Relaxed crystal structures

AlTaO4 (P-421m), relaxed in r2SCAN:
{"group": "P-42_1m", "cell": {"a": 4.57, "c": 5.922}, "sites": [["Al", "2c", 0, 0.5, 0.1263], ["Ta", "2c", 0, 0.5, 0.6453], ["O", "4e", 0.298, 0.798, 0.1191], ["O", "4e", 0.3081, 0.8081, 0.6306]]}

MgTa2O6 (Pbcn), relaxed in r2SCAN:
{"group": "Pbcn", "cell": {"a": 4.679, "b": 16.99, "c": 5.086}, "sites": [["Mg", "4c", 0, 0.1085, 0.25], ["Ta", "4c", 0, 0.4462, 0.25], ["Ta", "4c", 0, 0.7809, 0.25], ["O", "8d", 0.2205, 0.4637, 0.5727], ["O", "8d", 0.2306, 0.129, 0.5992], ["O", "8d", 0.2331, 0.2096, 0.0775]]}

AlTaO4 (C2/m), relaxed in r2SCANh:
{"group": "C2/m", "cell": {"a": 12.099, "b": 3.772, "c": 6.439, "beta": 107.67}, "sites": [["Al", "4i", 0.2009, 0, 0.3208], ["Ta", "4i", 0.1058, 0, 0.7333], ["O", "4i", 0.1414, 0, 0.026], ["O", "4i", 0.2622, 0, 0.642], ["O", "4i", 0.0576, 0, 0.3649], ["O", "4i", 0.3585, 0, 0.2975]]}

Mg4Ta2O9 (P-3c1), relaxed in r2SCANh:
{"group": "P-3c1", "cell": {"a": 5.143, "c": 13.999}, "sites": [["Ta", "4c", 0, 0, 0.3574], ["Mg", "4d", "1/3", "2/3", 0.0161], ["Mg", "4d", "1/3", "2/3", 0.3093], ["O", "6f", 0.2883, 0, 0.25], ["O", "12g", 0.3466, 0.318, 0.0847]]}

FeTaO4 (P-421m), relaxed in r2SCAN:
{"group": "P-42_1m", "cell": {"a": 4.671, "c": 6.083}, "sites": [["Fe", "2c", 0, 0.5, 0.1218], ["Ta", "2c", 0, 0.5, 0.6371], ["O", "4e", 0.3013, 0.8013, 0.1293], ["O", "4e", 0.3011, 0.8011, 0.6178]]}
